Relaxed structures from a DFT study of interstitial H near the interface of amorphous Al2O3 on amorphous InGa3Zn2O8

They can include metastable forms and reference structures, such as a clean host or a free molecule. Learned potentials proposed many of the starting structures, and made any amorphous part.

A periodic cell (Al52Ga30HIn10O158Zn20, charge -1), relaxed in r2SCAN:
271
Lattice="11 0 0 0 11 0 0 0 25.3497" pbc="T T T"
O 7.862 9.354 0.245
Ga 8.368 3.91 0.259
O 0.272 9.888 0.287
In 2.526 3.893 0.431
Zn 7.539 0.299 0.727
Zn 3.595 0.667 0.658
O 5.656 7.192 0.829
Ga 9.58 9.074 0.939
Ga 5.546 5.227 0.966
Ga 3.394 7.327 1.02
O 5.774 3.174 1.212
O 3.687 5.465 1.163
O 8.935 5.46 1.215
O 1.49 7.717 1.208
In 10.967 6.175 1.257
O 8.981 2.818 1.633
O 2.978 2.275 1.67
Zn 10.929 2.851 1.698
O 3.281 10.104 1.724
O 0.35 0.966 1.759
Zn 1.431 9.713 1.901
O 6.259 0.332 2.198
O 8.971 10.539 2.151
O 0.776 4.452 2.334
O 9.863 7.789 2.341
Ga 6.036 2.082 2.622
O 6.003 5.477 2.815
Zn 8.305 6.399 2.822
O 3.9 7.818 2.782
Ga 10.279 0.367 3.163
O 7.26 7.98 3.181
Zn 8.692 3.67 3.296
Ga 5.606 7.27 3.275
Ga 3.836 9.851 3.447
Ga 2.82 2.003 3.454
In 7.279 10.001 3.496
O 0.376 9.825 3.604
O 4.644 2.525 3.869
Zn 4.773 4.56 3.924
O 0.959 6.708 3.886
O 7.275 2.436 3.951
Ga 10.721 8.064 3.967
O 2.854 0.336 4.125
Ga 1.262 4.801 4.084
O 10.01 1.848 4.283
O 8.723 5.219 4.345
Zn 2.806 7.124 4.362
O 5.4 9.771 4.401
O 1.748 2.931 4.578
O 3.102 5.186 4.684
O 8.668 10.67 4.937
O 2.935 8.917 5.048
O 5.104 7.213 5.127
Zn 1.593 10.356 5.135
Ga 8.313 1.51 5.22
Ga 5.493 2.43 5.567
O 5.906 4.241 5.637
O 10.036 7.984 5.638
O 0.525 4.682 5.832
Zn 10.716 2.887 5.868
Ga 4.611 8.85 5.973
O 6.655 1.123 6.117
In 7.813 4.965 6.251
Zn 4.809 5.86 6.399
O 8.77 2.838 6.512
In 2.449 3.848 6.532
Zn 10.754 6.317 6.597
O 4.048 2.42 6.735
In 9.137 9.563 6.705
O 0.533 10.286 6.684
O 4.539 10.441 6.998
O 7.096 9.154 7.195
O 0.97 2.438 7.442
O 1.378 7.039 7.426
Ga 6.315 10.797 7.407
O 9.215 5.709 7.506
O 6.32 6.022 7.63
O 3.656 5.083 7.74
Ga 0.871 8.72 7.745
Zn 1.496 0.552 7.79
O 4.221 8.044 7.793
O 8.864 0.23 8.105
O 10.139 8.792 8.449
Ga 4.45 1.915 8.451
In 8.055 2.204 8.499
O 6.135 1.171 8.701
Zn 2.895 6.693 8.709
Ga 3.864 9.785 8.685
In 6.196 7.822 8.772
O 3.161 0.732 8.9
Ga 5.452 4.83 8.922
O 2.02 9.554 8.864
O 7.138 4.002 9.029
Ga 0.39 2.737 9.211
Zn 8.793 5.125 9.28
O 9.671 3.221 9.54
O 5.52 9.716 9.604
O 0.267 0.872 9.702
O 4.515 3.298 9.654
O 1.63 3.96 9.816
Ga 9.599 10.949 9.82
O 4.874 6.297 9.948
Ga 9.538 7.902 9.925
O 7.81 7.32 9.957
Zn 1.927 0.053 10.381
O 10.086 6.225 10.387
Zn 6.309 0.245 10.576
O 8.214 1.023 10.565
O 2.102 6.931 10.593
Ga 3.098 3.345 10.821
O 9.83 9.477 10.98
In 0.765 5.385 11.209
O 3.044 9.792 11.273
O 2.458 1.748 11.488
In 9.191 2.605 11.683
Zn 7.893 6.327 11.724
Ga 4.477 6.357 11.759
Ga 2.227 8.29 11.872
O 5.313 1.056 12.031
O 3.554 4.679 12.026
O 0.034 3.522 12.085
O 8.232 4.475 12.091
O 6.121 6.911 12.373
Zn 3.689 0.165 12.514
O 10.302 1.015 12.758
Ga 1.071 1.562 12.774
O 3.53 7.476 12.946
O 8.544 7.855 12.941
Ga 9.897 9.129 12.851
O 0.668 8.34 12.977
O 0.691 5.659 13.288
O 1.967 0.035 13.442
Ga 6.193 1.918 13.364
Ga 6.777 8.243 13.51
O 8.045 2.135 13.574
O 6.016 3.727 13.604
O 6.58 10.043 13.686
Zn 4.118 4.133 13.762
Al 7.857 4.127 13.788
Al 0.206 4.075 13.893
O 1.437 2.787 14.027
Al 0.751 7.079 14.271
Ga 9.471 0.94 14.544
O 9.761 10.021 14.452
O 9.543 4.072 14.57
O 7.524 5.639 14.749
Al 3.792 7.521 14.795
O 4.245 5.728 14.994
O 5.805 7.631 15.049
O 3.426 9.329 15.042
O 5.521 1.383 15.058
Al 2.04 10.484 15.097
Al 6.483 10.857 15.22
O 2.147 6.84 15.257
O 10.385 7.281 15.328
O 3.363 3.461 15.473
Al 5.917 5.796 15.597
O 10.563 1.943 15.744
Al 8.819 6.49 15.696
O 8.058 0.394 15.827
Al 1.521 2.513 15.835
O 0.853 4.335 15.784
Al 2.575 5.147 15.847
O 2.329 0.945 16.009
Al 10.025 8.991 15.978
O 0.763 9.64 16.026
O 8.318 8.214 16.063
Al 4.821 2.696 16.166
Al 9.872 3.541 16.357
O 5.897 4.117 16.438
O 5.807 9.824 16.443
Al 6.639 8.232 16.696
Al 4.139 9.408 16.682
O 9.046 5.18 16.911
O 8.187 2.847 16.978
O 4.148 7.694 16.994
O 6.736 6.394 17.147
Al 8.009 1.16 17.419
Al 7.392 4.404 17.358
O 2.674 5.347 17.589
O 3.044 10.244 17.646
O 4.417 1.945 17.659
O 1.826 2.713 17.654
Al 1.293 9.676 17.759
Al 2.677 1.093 17.931
O 10.285 9.072 18.04
Al 2.985 7.006 18.129
O 10.438 3.509 18.172
O 1.533 7.995 18.223
O 6.593 0.606 18.301
Al 1.331 4.293 18.339
O 9.403 0.654 18.385
O 6.93 8.572 18.426
O 1.071 0.203 18.61
O 0.256 5.735 18.584
Al 9.571 5.113 18.914
Al 7.346 6.862 18.89
Al 10.896 7.448 18.904
O 9.106 6.901 19.046
O 7.594 4.846 19.063
Al 5.221 1.586 19.211
Al 10.076 2.12 19.215
Al 9.539 10.141 19.303
Al 6.486 10.104 19.367
O 3.501 0.984 19.711
O 4.862 9.388 19.731
H 8.663 2.505 19.816
O 3.564 6.814 19.774
O 6.013 2.992 20.116
O 1.987 4.232 20.088
O 6.072 6.495 20.087
O 8.051 9.993 20.234
O 0.443 1.937 20.317
Al 1.064 0.166 20.399
Al 6.252 4.759 20.513
O 5.898 0.538 20.631
O 0.282 7.54 20.643
O 2.205 9.741 20.618
O 9.886 4.726 20.651
Al 5.009 7.85 20.677
O 10.514 10.339 20.738
Al 3.847 10.5 20.673
Al 3.027 5.51 20.814
Al 1.377 3.042 21.271
Al 6.697 1.936 21.443
O 4.461 4.661 21.432
Al 0.114 5.879 21.488
Al 1.825 8.16 21.529
O 6.323 8.539 21.741
O 1.861 6.251 21.909
O 3.677 8.152 21.918
Al 7.692 9.538 21.912
O 7.287 4.904 22.033
O 8.335 2.377 22.115
O 1.106 0.406 22.23
Al 8.996 4.25 22.175
O 2.765 2.464 22.271
O 0.447 3.969 22.413
O 4.019 10.93 22.48
Al 10.729 10.18 22.558
Al 4.219 3.408 22.665
O 9.855 6.073 22.721
O 9.205 9.052 22.717
O 5.719 2.483 22.841
O 7.215 0.026 22.925
Al 2.568 0.816 23.025
O 0.909 8.831 23.04
Al 8.494 1.28 23.501
Al 6.665 5.763 23.465
Al 4.293 7.905 23.517
Al 5.474 10.783 23.531
O 5.093 6.389 23.565
Al 9.324 7.48 23.555
O 10.043 0.462 23.879
O 9.331 3.89 24.005
Al 0.093 3.976 24.098
O 7.668 7.102 24.078
O 5.427 9.143 24.22
O 4.109 3.49 24.431
O 2.145 0.544 24.683
O 2.946 8.005 24.659
Al 5.769 2.598 24.767
O 6.7 4.569 24.849
Al 1.119 8.386 24.785
O 5.173 0.868 24.894
O 7.593 1.899 24.904
O 0.989 5.171 25.017
O 10.341 7.687 24.998
O 0.554 2.593 25.098
Al 6.644 8.179 25.096
Al 0.437 0.744 25.224

A periodic cell (Al52Ga30HIn10O158Zn20, charge +1), relaxed in r2SCAN:
271
Lattice="11 0 0 0 11 0 0 0 25.3497" pbc="T T T"
Ga 8.358 3.892 0.247
O 7.883 9.361 0.199
O 0.263 9.858 0.273
In 2.519 3.897 0.456
Zn 7.585 0.323 0.744
Zn 3.597 0.654 0.69
O 5.622 7.165 0.711
Ga 9.581 9.061 0.913
Ga 5.545 5.222 0.974
Ga 3.429 7.327 1.009
O 5.796 3.184 1.215
O 3.686 5.459 1.17
O 8.937 5.45 1.163
In 10.973 6.159 1.226
O 1.501 7.694 1.185
O 8.991 2.804 1.611
O 0.346 0.953 1.747
O 2.98 2.268 1.674
Zn 10.934 2.836 1.687
O 3.28 10.071 1.72
Zn 1.43 9.676 1.898
O 8.973 10.531 2.13
O 6.265 0.334 2.183
O 0.808 4.436 2.29
O 9.864 7.774 2.296
Ga 6.031 2.078 2.625
O 6.008 5.5 2.808
Zn 8.288 6.386 2.771
O 3.928 7.8 2.779
O 7.252 7.987 3.097
Ga 10.275 0.355 3.159
Zn 8.702 3.654 3.281
Ga 5.617 7.276 3.345
Ga 3.839 9.838 3.445
Ga 2.818 1.993 3.46
In 7.276 9.999 3.479
O 0.367 9.808 3.59
O 0.939 6.694 3.847
O 7.279 2.44 3.934
O 4.64 2.525 3.866
Zn 4.769 4.562 3.905
Ga 10.698 8.047 3.942
O 2.852 0.321 4.12
Ga 1.263 4.792 4.06
O 10.008 1.851 4.264
O 8.727 5.226 4.3
Zn 2.782 7.117 4.323
O 5.406 9.748 4.395
O 1.743 2.933 4.569
O 3.099 5.195 4.666
O 8.666 10.674 4.916
O 2.938 8.894 5.034
Zn 1.589 10.328 5.122
Ga 8.309 1.514 5.204
O 5.15 7.209 5.168
Ga 5.48 2.438 5.567
O 5.903 4.246 5.617
O 10.026 7.986 5.62
O 0.518 4.691 5.81
Zn 10.707 2.894 5.853
Ga 4.605 8.841 5.977
O 6.65 1.133 6.106
In 7.813 4.982 6.204
Zn 4.806 5.837 6.406
O 8.756 2.859 6.486
In 2.433 3.856 6.526
Zn 10.749 6.32 6.582
O 4.037 2.425 6.733
In 9.124 9.563 6.682
O 0.553 10.287 6.689
O 4.527 10.441 6.992
O 7.089 9.156 7.203
O 0.953 2.447 7.432
Ga 6.307 10.802 7.384
O 9.191 5.736 7.482
O 1.34 7.045 7.463
O 6.318 5.998 7.645
O 3.64 5.079 7.74
Zn 1.509 0.579 7.756
O 4.214 8.043 7.785
Ga 0.861 8.738 7.769
O 8.849 0.25 8.063
Ga 4.438 1.917 8.448
In 8.032 2.212 8.459
O 10.116 8.849 8.463
O 6.121 1.162 8.694
Zn 2.9 6.702 8.681
Ga 3.857 9.783 8.676
In 6.183 7.815 8.766
O 3.139 0.74 8.902
Ga 5.457 4.822 8.942
O 2.025 9.531 8.905
O 7.132 3.988 9.094
Ga 0.37 2.735 9.203
Zn 8.783 5.122 9.245
O 9.646 3.213 9.507
O 5.486 9.697 9.627
O 0.247 0.874 9.707
O 4.511 3.289 9.664
O 1.634 3.95 9.79
Ga 9.591 10.925 9.763
Ga 9.508 7.897 9.902
O 4.869 6.295 9.951
O 7.786 7.307 9.975
O 10.089 6.229 10.347
Zn 1.902 0.059 10.37
Zn 6.292 0.235 10.559
O 8.207 0.987 10.555
O 2.159 6.942 10.613
Ga 3.089 3.346 10.816
O 9.801 9.47 10.97
In 0.788 5.418 11.13
O 2.993 9.834 11.328
O 2.451 1.768 11.542
In 9.129 2.587 11.63
Zn 7.828 6.306 11.724
Ga 4.417 6.379 11.742
O 10.99 3.534 11.947
Ga 2.205 8.314 11.884
O 5.315 1.034 12.047
O 3.514 4.686 12.033
O 8.229 4.466 12.143
O 6.067 6.899 12.406
Zn 3.672 0.187 12.533
O 10.296 1.115 12.829
Ga 1.081 1.571 12.819
Ga 9.852 9.096 12.81
O 3.494 7.489 12.973
O 8.499 7.832 12.96
O 0.639 8.336 12.976
O 0.65 5.645 13.256
Ga 6.179 1.877 13.391
O 1.967 0.086 13.528
Ga 6.734 8.251 13.513
O 8.027 2.131 13.617
O 5.982 3.69 13.653
Al 0.057 4.063 13.65
Al 7.824 4.089 13.821
Zn 4.106 4.16 13.758
O 6.574 10.045 13.765
O 1.287 2.878 14.075
Al 0.729 7.057 14.243
O 9.726 10.035 14.389
Ga 9.452 0.958 14.57
O 9.565 4.048 14.59
O 7.512 5.6 14.795
Al 3.753 7.521 14.802
O 4.215 5.726 15.012
O 5.525 1.372 15.106
O 5.79 7.633 15.083
O 3.378 9.313 15.105
Al 2.017 10.49 15.165
O 2.103 6.812 15.266
O 10.354 7.286 15.287
Al 6.492 10.855 15.3
O 3.306 3.448 15.505
Al 5.888 5.815 15.611
Al 8.796 6.505 15.703
Al 1.5 2.54 15.841
O 8.094 0.378 15.896
O 10.573 1.91 15.903
Al 2.58 5.158 15.89
Al 9.978 9.002 15.861
O 2.325 0.977 16.054
O 8.315 8.232 16.089
O 0.674 9.682 16.071
Al 4.816 2.707 16.154
O 0.888 4.303 16.154
Al 9.889 3.582 16.372
O 5.838 4.144 16.46
O 5.777 9.824 16.516
Al 6.632 8.233 16.732
Al 4.108 9.379 16.741
O 8.16 2.893 16.921
O 9.06 5.212 16.934
O 4.137 7.67 17.034
O 6.753 6.395 17.16
Al 7.36 4.435 17.323
Al 8.063 1.228 17.459
O 2.721 5.34 17.639
O 4.403 1.954 17.657
O 2.943 10.206 17.656
O 1.645 2.554 17.823
Al 1.184 9.618 17.81
Al 2.777 1.037 17.925
O 10.376 3.462 18.202
Al 1.272 4.37 18.226
Al 2.98 7.008 18.177
O 1.494 7.946 18.248
O 10.306 9.098 18.225
O 6.639 0.638 18.328
O 9.456 0.825 18.481
Al 0.028 1.806 18.505
O 6.965 8.556 18.46
O 0.986 0.227 18.619
O 0.183 5.72 18.653
Al 9.512 5.069 18.865
Al 7.336 6.848 18.936
O 7.569 4.801 19.041
Al 10.858 7.438 19.02
Al 5.24 1.577 19.206
O 9.085 6.834 19.209
Al 6.487 10.087 19.369
Al 9.553 10.268 19.372
O 3.494 0.973 19.681
O 4.839 9.379 19.656
O 3.546 6.861 19.825
O 6.081 2.918 20.129
O 1.958 4.317 20.072
O 6.034 6.449 20.074
O 8.053 10.107 20.243
O 0.508 1.965 20.269
H 10.035 3.417 20.421
Al 1.076 0.186 20.495
Al 6.223 4.708 20.503
O 5.805 0.479 20.628
O 9.679 4.306 20.593
Al 5.021 7.86 20.65
O 2.213 9.786 20.599
O 0.394 7.455 20.725
Al 3.903 10.509 20.689
Al 3.07 5.516 20.827
O 10.537 10.349 20.801
Al 1.453 3.066 21.226
O 4.471 4.584 21.37
Al 6.649 1.831 21.495
Al 1.906 8.213 21.552
O 6.377 8.547 21.624
Al 0.336 5.89 21.691
O 3.731 8.286 21.906
Al 7.709 9.559 21.896
O 8.324 2.337 22.04
O 7.233 4.89 22.033
O 2.039 6.283 22.049
Al 8.872 4.219 22.237
O 1.102 0.444 22.283
O 2.769 2.479 22.28
O 0.505 4.068 22.346
O 4.017 10.966 22.499
O 9.792 6.027 22.551
Al 10.729 10.179 22.605
Al 4.225 3.416 22.685
O 9.205 9.037 22.704
O 7.186 0.068 22.872
O 5.707 2.468 22.858
O 0.941 8.848 23.035
Al 2.576 0.837 23.067
O 5.041 6.368 23.415
Al 8.497 1.282 23.482
Al 6.615 5.763 23.457
Al 9.312 7.438 23.493
Al 4.293 7.907 23.506
Al 5.459 10.794 23.556
O 10.024 0.446 23.882
O 9.343 3.857 23.968
O 7.657 7.085 24.031
Al 0.114 3.93 24.061
O 5.465 9.131 24.163
O 4.104 3.492 24.444
O 2.961 8.011 24.649
O 2.154 0.519 24.711
Al 5.76 2.598 24.784
O 6.689 4.563 24.825
Al 1.134 8.367 24.777
O 5.174 0.868 24.919
O 7.598 1.911 24.879
O 10.361 7.635 24.918
O 0.979 5.147 24.966
O 0.556 2.559 25.054
Al 6.668 8.183 25.073
Al 0.443 0.72 25.237

A periodic cell (Al52Ga30HIn10O158Zn20, net moment 1 μB), relaxed in r2SCAN:
271
Lattice="11 0 0 0 11 0 0 0 25.3497" pbc="T T T"
O 7.857 9.365 0.19
Ga 8.312 3.939 0.289
O 0.275 9.898 0.278
In 2.491 3.888 0.463
O 5.549 7.173 0.616
Zn 7.559 0.309 0.67
Zn 3.588 0.651 0.709
Ga 9.572 9.083 0.931
Ga 5.512 5.229 0.957
Ga 3.421 7.34 1.02
O 8.946 5.501 1.104
O 5.802 3.191 1.192
O 3.659 5.462 1.157
O 1.502 7.728 1.201
In 10.993 6.186 1.281
O 8.98 2.838 1.606
O 2.997 2.267 1.68
Zn 10.922 2.843 1.739
O 3.288 10.047 1.707
O 0.355 0.966 1.783
Zn 1.425 9.706 1.92
O 6.268 0.343 2.146
O 8.981 10.554 2.101
O 0.813 4.441 2.306
O 9.859 7.792 2.326
Ga 6.039 2.083 2.609
O 6.005 5.521 2.774
Zn 8.289 6.397 2.754
O 3.941 7.794 2.785
O 7.237 8.009 3.004
Ga 10.262 0.352 3.192
Zn 8.73 3.632 3.325
Ga 5.629 7.288 3.367
Ga 3.854 9.829 3.437
Ga 2.834 1.998 3.469
In 7.289 10.017 3.451
O 0.376 9.817 3.611
O 0.95 6.701 3.822
O 7.284 2.431 3.924
O 4.656 2.529 3.856
Zn 4.792 4.568 3.904
Ga 10.71 8.053 3.965
O 2.869 0.314 4.102
Ga 1.284 4.795 4.071
O 10.004 1.903 4.245
O 8.726 5.248 4.278
Zn 2.786 7.123 4.331
O 5.429 9.736 4.374
O 1.762 2.939 4.576
O 3.119 5.211 4.66
O 8.724 10.687 4.869
O 2.973 8.892 5.04
Zn 1.623 10.327 5.136
Ga 8.318 1.52 5.209
O 5.207 7.21 5.182
Ga 5.501 2.435 5.561
O 5.923 4.247 5.598
O 10.057 7.988 5.647
O 0.535 4.71 5.812
Zn 10.709 2.918 5.871
Ga 4.649 8.846 5.979
O 6.664 1.109 6.082
In 7.835 5.005 6.201
Zn 4.836 5.828 6.411
O 8.755 2.878 6.48
In 2.451 3.865 6.541
Zn 10.783 6.327 6.62
O 4.053 2.422 6.723
In 9.152 9.579 6.68
O 0.597 10.289 6.712
O 4.567 10.443 6.992
O 7.117 9.147 7.188
O 0.961 2.471 7.432
Ga 6.351 10.802 7.402
O 9.215 5.74 7.489
O 1.361 7.053 7.513
O 6.354 5.983 7.641
Zn 1.532 0.616 7.743
O 3.67 5.082 7.746
O 4.258 8.042 7.778
Ga 0.886 8.752 7.808
O 8.845 0.262 8.049
Ga 4.455 1.914 8.439
In 8.054 2.237 8.469
O 10.137 8.9 8.502
O 6.144 1.176 8.689
Zn 2.957 6.715 8.68
Ga 3.894 9.779 8.673
In 6.227 7.806 8.764
O 3.159 0.727 8.888
Ga 5.497 4.816 8.959
O 2.076 9.478 8.961
Ga 0.397 2.743 9.215
O 7.169 4.003 9.158
Zn 8.817 5.154 9.264
O 9.676 3.234 9.507
O 5.533 9.702 9.617
O 0.273 0.869 9.695
O 4.539 3.279 9.665
O 1.677 3.951 9.791
Ga 9.61 10.916 9.751
O 4.92 6.298 9.948
Ga 9.542 7.903 9.928
O 7.832 7.257 9.976
O 10.197 6.255 10.314
Zn 1.927 0.038 10.357
O 8.235 1 10.549
Zn 6.327 0.252 10.558
O 2.337 6.929 10.703
Ga 3.123 3.334 10.821
O 9.786 9.47 11.002
In 0.868 5.434 11.129
O 3.04 9.848 11.352
O 2.482 1.755 11.542
In 9.144 2.622 11.609
Zn 7.749 6.305 11.733
Ga 4.325 6.421 11.709
O 0.012 3.56 11.93
Ga 2.231 8.358 11.943
O 3.526 4.677 12.043
O 5.361 1.052 12.064
O 8.225 4.488 12.155
O 6.002 6.919 12.411
Zn 3.713 0.21 12.536
O 10.321 1.117 12.794
Ga 1.108 1.551 12.806
Ga 9.832 9.074 12.833
O 8.464 7.821 12.992
O 0.64 8.34 12.987
O 3.481 7.511 13.05
O 0.738 5.651 13.265
Ga 6.213 1.885 13.42
O 1.998 0.074 13.534
Ga 6.693 8.238 13.532
O 8.065 2.148 13.62
Al 0.103 4.077 13.624
O 6.011 3.692 13.703
Al 7.858 4.105 13.841
Zn 4.141 4.174 13.761
O 6.528 10.027 13.801
O 1.3 2.861 14.063
Al 0.754 7.065 14.256
O 9.733 10.037 14.401
Ga 9.479 0.964 14.513
O 9.612 4.125 14.555
O 7.508 5.6 14.831
Al 3.758 7.524 14.865
O 4.213 5.719 15.042
O 5.542 1.371 15.137
O 5.792 7.633 15.142
O 3.422 9.326 15.155
Al 2.047 10.481 15.167
O 2.101 6.818 15.322
O 10.357 7.312 15.271
Al 6.481 10.84 15.326
O 3.309 3.435 15.518
Al 5.883 5.799 15.646
Al 8.812 6.524 15.7
Al 1.495 2.524 15.83
O 8.101 0.379 15.85
O 10.554 1.924 15.872
Al 2.577 5.141 15.892
Al 9.986 9.015 15.892
O 2.32 0.968 16.058
O 0.875 4.29 16.126
O 8.316 8.237 16.131
O 0.702 9.67 16.056
Al 4.816 2.7 16.182
Al 9.963 3.678 16.332
O 5.839 4.126 16.513
O 5.812 9.852 16.619
O 8.238 2.999 16.735
Al 6.646 8.222 16.787
Al 4.131 9.378 16.801
O 9.098 5.265 16.939
O 4.117 7.66 17.06
O 6.741 6.364 17.196
Al 8.254 1.369 17.274
Al 7.407 4.465 17.306
O 2.711 5.307 17.638
O 4.391 1.895 17.67
O 2.94 10.208 17.674
O 1.632 2.545 17.813
Al 1.188 9.62 17.794
Al 2.739 1.024 17.926
O 10.385 3.482 18.201
Al 2.934 6.979 18.172
O 10.276 9.119 18.154
O 6.829 1.086 18.323
Al 1.257 4.357 18.251
O 1.48 7.963 18.271
O 9.475 0.85 18.436
Al 0.031 1.836 18.549
O 6.899 8.466 18.539
O 0.961 0.211 18.605
O 0.214 5.757 18.597
Al 9.563 5.065 18.936
Al 7.314 6.75 18.965
Al 10.815 7.448 18.985
H 7.321 0.848 19.124
O 7.587 4.733 19.06
O 9.057 6.854 19.133
Al 5.16 1.593 19.253
Al 9.554 10.288 19.33
O 4.651 9.216 19.646
O 3.423 0.943 19.7
O 3.494 6.744 19.815
Al 6.377 9.662 19.764
O 1.915 4.224 20.052
O 6.008 6.371 20.123
O 8.044 10.2 20.201
O 0.508 1.893 20.275
O 6.017 2.841 20.252
Al 1.04 0.155 20.489
O 5.78 0.357 20.457
Al 6.193 4.627 20.56
O 2.12 9.718 20.598
Al 3.787 10.428 20.644
O 9.869 4.71 20.664
O 0.227 7.491 20.719
Al 4.868 7.699 20.654
Al 2.965 5.431 20.831
O 10.486 10.349 20.801
Al 1.363 3.024 21.246
O 6.398 8.675 21.343
O 4.407 4.558 21.387
Al 0.103 5.814 21.548
Al 6.661 1.673 21.588
Al 1.768 8.141 21.561
O 1.854 6.226 21.947
O 3.64 8.202 21.913
Al 7.737 9.655 21.915
O 8.345 2.351 21.966
O 7.267 4.86 22.032
Al 8.948 4.217 22.102
O 1.086 0.408 22.282
O 2.738 2.454 22.271
O 0.456 3.958 22.405
O 3.979 10.936 22.439
Al 10.704 10.216 22.624
O 7.024 0.111 22.723
Al 4.193 3.376 22.684
O 9.827 5.972 22.811
O 9.176 9.081 22.752
O 5.675 2.432 22.872
Al 2.557 0.826 23.049
O 0.878 8.838 23.054
O 5.089 6.401 23.265
Al 6.647 5.765 23.428
Al 4.252 7.876 23.506
Al 5.408 10.798 23.518
Al 8.789 1.776 23.599
Al 9.321 7.466 23.559
O 10.06 0.56 23.916
O 9.322 3.602 23.942
O 7.631 7.135 23.987
Al 0.102 3.971 24.093
O 5.469 9.113 24.052
O 4.092 3.495 24.444
O 2.937 8 24.645
O 2.161 0.546 24.705
Al 5.734 2.564 24.775
O 6.695 4.612 24.82
Al 1.112 8.392 24.801
O 5.141 0.837 24.907
O 7.557 1.92 24.867
O 0.954 5.188 24.999
O 10.332 7.701 24.992
Al 6.642 8.201 25.046
O 0.584 2.608 25.113
Al 0.467 0.754 25.274
